Relaxed structures from a DFT study of the aqueous cleavage of the Ga-P bond of Ga(OH)2(H2O)-PH2 (a cluster model of GaP) by OH⁻; 1 further explicit water, hydrolysis

They can include metastable forms and fragments. Learned potentials proposed many of the starting structures.

The reactants' complex (1 Ga, 9 H, 5 O and 1 P atoms, charge -1, singlet), relaxed in B3LYP-D4 in a continuum of water:
16
pbc="F F F"
O 1.68 -0.65 -0.165
Ga -0.122 -0.896 0.308
O -1.086 -0.027 -1.073
O 0.313 2.797 1.031
P -0.87 -3.098 0.71
O -0.342 0.255 1.792
O -0.003 2.312 -1.743
H 2.238 -1.328 0.242
H -1.227 -0.613 -1.831
H 0.245 2.721 0.055
H 0.065 1.891 1.349
H -0.422 -3.605 -0.542
H 0.303 -3.498 1.409
H -1.238 0.2 2.154
H 0.857 2.13 -2.148
H -0.393 1.409 -1.55

The products' complex (1 Ga, 9 H, 5 O and 1 P atoms, charge -1, singlet), relaxed in B3LYP-D4 in a continuum of water:
16
pbc="F F F"
O 0.136 -2.012 -0.685
Ga -1.084 -1.232 0.49
O -2.515 -2.395 0.739
O -0.447 -0.979 2.223
P 2.033 1.207 0.947
O -1.58 0.398 -0.303
O -0.051 1.263 -2.338
H 0.709 -1.335 -1.075
H -2.91 -2.653 -0.106
H 0.306 -0.366 2.212
H -0.596 0.965 -1.559
H 3.325 1.792 1.002
H 1.417 2.319 0.316
H -1.823 1.064 0.358
H 2.265 0.496 -0.259
H 0.816 1.471 -1.962

An intermediate (1 Ga, 9 H, 5 O and 1 P atoms, charge -1, singlet), relaxed in B3LYP-D4 in a continuum of water:
16
pbc="F F F"
O -1.238 0.991 1.364
Ga -0.774 1.127 -0.414
O -2.029 2.201 -1.24
O 0.735 -0.758 2.305
P -1.107 -1.178 -1.281
O 0.966 1.512 -0.847
O 2.465 -0.191 0.528
H -0.584 0.401 1.805
H -1.772 2.405 -2.151
H -0.245 -2.142 -0.727
H 1.147 -0.565 3.159
H -0.911 -1.372 -2.661
H -2.369 -1.765 -1.079
H 1.569 0.863 -0.359
H 1.466 -0.551 1.588
H 2.681 -0.98 0.011

An intermediate (1 Ga, 9 H, 5 O and 1 P atoms, charge -1, singlet), relaxed in B3LYP-D4 in a continuum of water:
16
pbc="F F F"
O 1.84 -1.287 1.87
Ga 1.106 -0.419 0.421
O 1.677 1.317 0.185
O -0.836 -0.291 0.624
P -1.817 2.598 0.239
O 1.244 -1.501 -1.087
O -1.397 -1.984 -1.448
H 2.035 -0.67 2.591
H 0.899 1.894 0.083
H -1.268 -0.846 -0.078
H -1.193 0.715 0.49
H -0.769 3.058 -0.617
H -1.218 3.15 1.411
H 1.821 -2.264 -0.938
H -1.718 -1.545 -2.251
H -0.406 -1.924 -1.495
